Relaxed structures: Fm-3m LiF(100) on P4/nmm LaOBr(001)

9 cells of LiF(100) on 4 of LaOBr(001), with [01-1] along [100]; the film is strained by −1.5% and −1.5% in the plane and +1.3% along its normal. The learned potential PET-MAD placed the film on the substrate, for up to three pairs of terminations. DFT then relaxed up to 6 Å on each side of the interface, with the rest of the substrate held and the rest of the film rigid, and the same atoms of each slab alone.

The interface (24 Br, 81 F, 24 La, 81 Li and 24 O atoms), relaxed in r2SCAN+rVV10:
234
Lattice="8.2866 0 0 0 8.2866 0 0 0 53.76" pbc="T T F"
Br 2.07 0.003 7.242
Br 6.214 0.003 7.242
Br 2.07 4.146 7.242
Br 6.214 4.146 7.242
La 0.003 2.072 8.831
La 4.147 2.072 8.831
La 0.003 6.215 8.831
La 4.147 6.215 8.831
O 0.007 0.002 10.027
O 4.15 0.002 10.027
O 2.076 2.072 10.025
O 6.22 2.072 10.025
O 0.007 4.145 10.027
O 4.15 4.145 10.027
O 2.076 6.216 10.025
O 6.22 6.216 10.025
La 2.073 0.003 11.228
La 6.216 0.003 11.228
La 2.073 4.146 11.228
La 6.216 4.146 11.228
Br 0 2.072 12.72
Br 4.143 2.072 12.72
Br 0 6.215 12.72
Br 4.143 6.215 12.72
Br 2.072 0 14.745
Br 6.215 0 14.745
Br 2.072 4.143 14.745
Br 6.215 4.143 14.745
La 0 2.072 16.238
La 4.143 2.072 16.238
La 0 6.215 16.238
La 4.143 6.215 16.238
O 0 0 17.433
O 4.143 0 17.433
O 2.072 2.072 17.433
O 6.215 2.072 17.433
O 0 4.143 17.433
O 4.143 4.143 17.433
O 2.072 6.215 17.433
O 6.215 6.215 17.433
La 2.072 0 18.627
La 6.215 0 18.627
La 2.072 4.143 18.627
La 6.215 4.143 18.627
Br 0 2.072 20.121
Br 4.143 2.072 20.121
Br 0 6.215 20.121
Br 4.143 6.215 20.121
Br 2.072 0 22.146
Br 6.215 0 22.146
Br 2.072 4.143 22.146
Br 6.215 4.143 22.146
La 0 2.072 23.617
La 4.144 2.072 23.62
La 0 6.215 23.615
La 4.144 6.215 23.617
O 2.07 2.072 24.811
O 6.216 2.072 24.811
O 0 4.144 24.812
O 4.143 4.145 24.811
O 2.071 6.215 24.811
O 6.216 6.215 24.812
O 0 8.286 24.811
O 4.143 8.285 24.811
La 2.07 4.144 25.997
La 6.216 4.144 25.997
La 2.071 8.286 25.995
La 6.216 8.285 25.996
Br 0 2.071 27.547
Br 4.144 2.072 27.534
Br 0 6.215 27.542
Br 4.143 6.215 27.547
F 1.383 4.803 30.388
F 6.875 4.803 30.386
Li 8.272 6.2 30.407
F 1.383 7.597 30.393
F 6.875 7.597 30.389
Li 2.757 0.685 30.548
Li 5.5 0.685 30.546
Li 8.272 0.684 30.473
F 1.387 2.056 30.481
F 6.872 2.056 30.479
Li 2.758 3.427 30.546
Li 5.5 3.427 30.544
Li 8.273 3.428 30.47
F 4.129 4.799 30.479
Li 2.757 6.2 30.473
Li 5.501 6.2 30.47
F 4.128 7.601 30.481
F 4.128 2.056 30.574
Li 1.362 4.823 32.444
Li 6.896 4.823 32.444
F 8.272 6.199 32.43
Li 1.362 7.576 32.445
Li 6.896 7.576 32.446
F 2.739 0.667 32.501
F 5.519 0.667 32.5
F 8.272 0.668 32.462
Li 1.363 2.057 32.467
Li 4.129 2.057 32.502
Li 6.895 2.057 32.466
F 2.739 3.447 32.499
F 5.519 3.447 32.498
F 8.272 3.445 32.461
Li 4.129 4.823 32.467
F 2.74 6.199 32.462
F 5.518 6.199 32.461
Li 4.129 7.577 32.467
Li 2.744 0.671 34.479
Li 5.514 0.671 34.479
Li 8.272 0.672 34.474
F 1.362 2.057 34.481
F 4.129 2.057 34.488
F 6.896 2.057 34.481
Li 2.744 3.442 34.479
Li 5.514 3.442 34.479
Li 8.272 3.441 34.473
F 1.362 4.823 34.476
F 4.129 4.823 34.481
F 6.895 4.823 34.476
Li 2.744 6.2 34.474
Li 5.513 6.2 34.473
Li 8.272 6.2 34.473
F 1.362 7.576 34.476
F 4.129 7.576 34.481
F 6.895 7.576 34.476
F 2.748 0.675 36.487
F 5.51 0.675 36.487
F 8.272 0.675 36.487
Li 1.367 2.057 36.487
Li 4.129 2.057 36.487
Li 6.891 2.057 36.487
F 2.748 3.438 36.487
F 5.51 3.438 36.487
F 8.272 3.438 36.487
Li 1.367 4.819 36.487
Li 4.129 4.819 36.487
Li 6.891 4.819 36.487
F 2.748 6.2 36.487
F 5.51 6.2 36.487
F 8.272 6.2 36.487
Li 1.367 7.581 36.487
Li 4.129 7.581 36.487
Li 6.891 7.581 36.487
Li 2.748 0.675 38.495
Li 5.51 0.675 38.495
Li 8.272 0.675 38.495
F 1.367 2.057 38.495
F 4.129 2.057 38.495
F 6.891 2.057 38.495
Li 2.748 3.438 38.495
Li 5.51 3.438 38.495
Li 8.272 3.438 38.495
F 1.367 4.819 38.495
F 4.129 4.819 38.495
F 6.891 4.819 38.495
Li 2.748 6.2 38.495
Li 5.51 6.2 38.495
Li 8.272 6.2 38.495
F 1.367 7.581 38.495
F 4.129 7.581 38.495
F 6.891 7.581 38.495
F 2.748 0.675 40.504
F 5.51 0.675 40.504
F 8.272 0.675 40.504
Li 1.367 2.057 40.504
Li 4.129 2.057 40.504
Li 6.891 2.057 40.504
F 2.748 3.438 40.504
F 5.51 3.438 40.504
F 8.272 3.438 40.504
Li 1.367 4.819 40.504
Li 4.129 4.819 40.504
Li 6.891 4.819 40.504
F 2.748 6.2 40.504
F 5.51 6.2 40.504
F 8.272 6.2 40.504
Li 1.367 7.581 40.504
Li 4.129 7.581 40.504
Li 6.891 7.581 40.504
Li 2.748 0.675 42.512
Li 5.51 0.675 42.512
Li 8.272 0.675 42.512
F 1.367 2.057 42.512
F 4.129 2.057 42.512
F 6.891 2.057 42.512
Li 2.748 3.438 42.512
Li 5.51 3.438 42.512
Li 8.272 3.438 42.512
F 1.367 4.819 42.512
F 4.129 4.819 42.512
F 6.891 4.819 42.512
Li 2.748 6.2 42.512
Li 5.51 6.2 42.512
Li 8.272 6.2 42.512
F 1.367 7.581 42.512
F 4.129 7.581 42.512
F 6.891 7.581 42.512
F 2.751 0.675 44.523
F 5.513 0.675 44.523
F 8.275 0.675 44.523
Li 1.37 2.057 44.532
Li 4.132 2.057 44.532
Li 6.894 2.057 44.532
F 2.751 3.437 44.523
F 5.513 3.437 44.523
F 8.275 3.437 44.523
Li 1.37 4.819 44.532
Li 4.132 4.819 44.532
Li 6.894 4.819 44.532
F 2.751 6.199 44.523
F 5.513 6.199 44.523
F 8.275 6.199 44.523
Li 1.37 7.582 44.532
Li 4.132 7.582 44.532
Li 6.894 7.582 44.532
Li 2.75 0.674 46.486
Li 5.512 0.674 46.486
Li 8.274 0.674 46.486
Li 2.75 3.436 46.486
Li 5.512 3.436 46.486
Li 8.274 3.436 46.486
Li 2.75 6.198 46.486
Li 5.512 6.198 46.486
Li 8.274 6.198 46.486
F 1.371 2.056 46.569
F 4.133 2.056 46.569
F 6.896 2.056 46.569
F 1.371 4.818 46.569
F 4.133 4.818 46.569
F 6.896 4.818 46.569
F 1.371 7.581 46.569
F 4.133 7.581 46.569
F 6.896 7.581 46.569

The strained slab of Fm-3m LiF(100) alone (81 F and 81 Li atoms), relaxed in r2SCAN+rVV10:
162
Lattice="8.2866 0 0 0 8.2866 0 0 0 30.24" pbc="T T F"
Li 2.747 0.672 7.121
Li 5.509 0.674 7.119
Li 8.271 0.673 7.119
F 1.366 2.055 7.061
F 4.128 2.055 7.06
F 6.891 2.055 7.06
Li 2.747 3.434 7.12
Li 5.509 3.434 7.12
Li 8.271 3.435 7.12
F 1.366 4.817 7.06
F 4.129 4.817 7.061
F 6.891 4.817 7.06
Li 2.746 6.198 7.119
Li 5.509 6.197 7.119
Li 8.272 6.197 7.12
F 1.366 7.579 7.06
F 4.128 7.579 7.06
F 6.891 7.58 7.06
F 2.747 0.674 9.092
F 5.509 0.674 9.092
F 8.271 0.674 9.092
Li 1.365 2.055 9.079
Li 4.127 2.056 9.084
Li 6.89 2.055 9.082
F 2.747 3.437 9.092
F 5.509 3.437 9.092
F 8.271 3.437 9.092
Li 1.366 4.817 9.082
Li 4.127 4.817 9.077
Li 6.889 4.817 9.08
F 2.747 6.199 9.092
F 5.51 6.199 9.092
F 8.271 6.199 9.092
Li 1.364 7.579 9.083
Li 4.128 7.579 9.079
Li 6.888 7.58 9.078
Li 2.745 0.675 11.1
Li 5.507 0.674 11.102
Li 8.269 0.675 11.103
F 1.365 2.056 11.102
F 4.127 2.056 11.101
F 6.889 2.056 11.102
Li 2.745 3.437 11.102
Li 5.507 3.438 11.101
Li 8.269 3.437 11.101
F 1.365 4.818 11.101
F 4.127 4.818 11.102
F 6.889 4.818 11.102
Li 2.746 6.199 11.102
Li 5.508 6.199 11.102
Li 8.268 6.199 11.101
F 1.365 7.581 11.101
F 4.127 7.581 11.102
F 6.889 7.58 11.102
F 2.745 0.676 13.113
F 5.507 0.676 13.113
F 8.269 0.676 13.113
Li 1.364 2.057 13.113
Li 4.126 2.057 13.113
Li 6.888 2.057 13.113
F 2.745 3.438 13.113
F 5.507 3.438 13.113
F 8.269 3.438 13.113
Li 1.364 4.819 13.113
Li 4.126 4.819 13.113
Li 6.888 4.819 13.113
F 2.745 6.2 13.113
F 5.507 6.2 13.113
F 8.269 6.2 13.113
Li 1.364 7.581 13.113
Li 4.126 7.581 13.113
Li 6.888 7.581 13.113
Li 2.745 0.676 15.121
Li 5.507 0.676 15.121
Li 8.269 0.676 15.121
F 1.364 2.057 15.121
F 4.126 2.057 15.121
F 6.888 2.057 15.121
Li 2.745 3.438 15.121
Li 5.507 3.438 15.121
Li 8.269 3.438 15.121
F 1.364 4.819 15.121
F 4.126 4.819 15.121
F 6.888 4.819 15.121
Li 2.745 6.2 15.121
Li 5.507 6.2 15.121
Li 8.269 6.2 15.121
F 1.364 7.581 15.121
F 4.126 7.581 15.121
F 6.888 7.581 15.121
F 2.745 0.676 17.129
F 5.507 0.676 17.129
F 8.269 0.676 17.129
Li 1.364 2.057 17.129
Li 4.126 2.057 17.129
Li 6.888 2.057 17.129
F 2.745 3.438 17.129
F 5.507 3.438 17.129
F 8.269 3.438 17.129
Li 1.364 4.819 17.129
Li 4.126 4.819 17.129
Li 6.888 4.819 17.129
F 2.745 6.2 17.129
F 5.507 6.2 17.129
F 8.269 6.2 17.129
Li 1.364 7.581 17.129
Li 4.126 7.581 17.129
Li 6.888 7.581 17.129
Li 2.745 0.676 19.138
Li 5.507 0.676 19.138
Li 8.269 0.676 19.138
F 1.364 2.057 19.138
F 4.126 2.057 19.138
F 6.888 2.057 19.138
Li 2.745 3.438 19.138
Li 5.507 3.438 19.138
Li 8.269 3.438 19.138
F 1.364 4.819 19.138
F 4.126 4.819 19.138
F 6.888 4.819 19.138
Li 2.745 6.2 19.138
Li 5.507 6.2 19.138
Li 8.269 6.2 19.138
F 1.364 7.581 19.138
F 4.126 7.581 19.138
F 6.888 7.581 19.138
F 2.748 0.675 21.149
F 5.51 0.675 21.149
F 8.272 0.675 21.149
F 2.748 3.438 21.149
F 5.51 3.438 21.149
F 8.272 3.438 21.149
F 2.748 6.2 21.149
F 5.51 6.2 21.149
F 8.272 6.2 21.149
Li 1.367 2.058 21.158
Li 4.129 2.058 21.158
Li 6.892 2.058 21.158
Li 1.367 4.82 21.158
Li 4.129 4.82 21.158
Li 6.892 4.82 21.158
Li 1.367 7.582 21.158
Li 4.129 7.582 21.158
Li 6.892 7.582 21.158
Li 2.747 0.674 23.112
Li 5.509 0.674 23.112
Li 8.271 0.674 23.112
Li 2.747 3.436 23.112
Li 5.509 3.436 23.112
Li 8.271 3.436 23.112
Li 2.747 6.198 23.112
Li 5.509 6.198 23.112
Li 8.271 6.198 23.112
F 1.368 2.057 23.195
F 4.13 2.057 23.195
F 6.893 2.057 23.195
F 1.368 4.819 23.195
F 4.13 4.819 23.195
F 6.893 4.819 23.195
F 1.368 7.581 23.195
F 4.13 7.581 23.195
F 6.893 7.581 23.195
